Relaxed surfaces of CuNiZn2 (Fm-3m)

Miller indices refer to the conventional cell with roughly a = 5.8 Å. A slab's termination, or an adsorbate's site, needn't be the most stable one. Unless it was free, the lattice is the bulk crystal's, which may come from another functional.

A (110) slab (4 Cu, 4 Ni and 8 Zn atoms), relaxed in r2SCAN:
16
Lattice="4.0775 0 0 0 5.7665 0 0 0 20.2563" pbc="T T F"
Zn 2.039 1.485 6.924
Zn 2.039 4.282 6.924
Cu 0 0 7.192
Ni 0 2.883 7.253
Ni 2.039 0 8.987
Cu 2.039 2.883 9.026
Zn 0 1.443 9.207
Zn 0 4.323 9.207
Zn 2.039 1.44 11.049
Zn 2.039 4.327 11.049
Cu 0 0 11.23
Ni 0 2.883 11.27
Ni 2.039 0 13.004
Cu 2.039 2.883 13.064
Zn 0 1.398 13.332
Zn 0 4.368 13.332

A (110) slab with CH3 added as an adsorbate (1 C, 8 Cu, 3 H, 8 Ni and 16 Zn atoms), relaxed in r2SCAN with the first 16 atoms held:
36
Lattice="4.0775 5.7665 0 -4.0775 5.7665 0 0 0 20.2563" pbc="T T F"
Zn -2.039 4.282 5.674
Zn 2.039 4.282 5.674
Zn -2.039 7.252 5.674
Zn 2.039 7.252 5.674
Cu 0 0 5.942
Cu 0 5.767 5.942
Ni 0 2.883 6.003
Ni 0 8.65 6.003
Ni -2.039 5.767 7.737
Ni 2.039 5.767 7.737
Cu -2.039 2.883 7.776
Cu 2.039 2.883 7.776
Zn 0 1.443 7.957
Zn 0 4.323 7.957
Zn 0 7.21 7.957
Zn 0 10.09 7.957
Zn -2.046 4.349 9.816
Zn 2.034 4.335 9.791
Zn 2.038 7.203 9.77
Zn -2.046 7.172 9.864
Ni -0.021 2.91 10.025
Cu -4.067 5.764 9.976
Cu 0.002 5.752 9.97
Ni -0.016 8.666 9.985
Ni 1.974 5.811 11.742
Cu 1.946 2.926 11.815
Cu 1.967 8.595 11.772
Ni -2.1 5.654 11.947
Zn -0.048 1.396 12.041
Zn -0.087 7.209 11.994
Zn -0.127 10.12 12.032
Zn -0.05 4.372 12.09
C -1.562 5.032 13.806
H -2.237 4.272 14.2
H -0.562 4.772 14.19
H -1.794 5.994 14.272

A (110) slab with CH3 added as an adsorbate (1 C, 8 Cu, 3 H, 8 Ni and 16 Zn atoms), relaxed in r2SCAN with the first 16 atoms held:
36
Lattice="4.0775 5.7665 0 -4.0775 5.7665 0 0 0 20.2563" pbc="T T F"
Zn -2.039 4.282 5.674
Zn 2.039 4.282 5.674
Zn -2.039 7.252 5.674
Zn 2.039 7.252 5.674
Cu 0 0 5.942
Cu 0 5.767 5.942
Ni 0 2.883 6.003
Ni 0 8.65 6.003
Ni -2.039 5.767 7.737
Ni 2.039 5.767 7.737
Cu -2.039 2.883 7.776
Cu 2.039 2.883 7.776
Zn 0 1.443 7.957
Zn 0 4.323 7.957
Zn 0 7.21 7.957
Zn 0 10.09 7.957
Zn -2.038 4.338 9.804
Zn 2.045 4.328 9.807
Zn 2.037 7.254 9.818
Zn -2.038 7.15 9.858
Ni 0.012 2.9 9.984
Cu 0.004 5.761 9.955
Cu 4.065 5.756 9.963
Ni -0.005 8.671 9.99
Ni 2.107 5.84 11.747
Cu -1.957 8.615 11.818
Cu -1.967 2.939 11.867
Ni -1.967 5.625 11.909
Zn 0.078 1.43 12.005
Zn 0.184 4.357 11.998
Zn 0.048 7.161 12.009
Zn -0.01 10.129 12.052
C -2.448 4.487 13.631
H -1.906 3.601 13.988
H -1.907 5.365 14.019
H 0.669 10.244 14.165
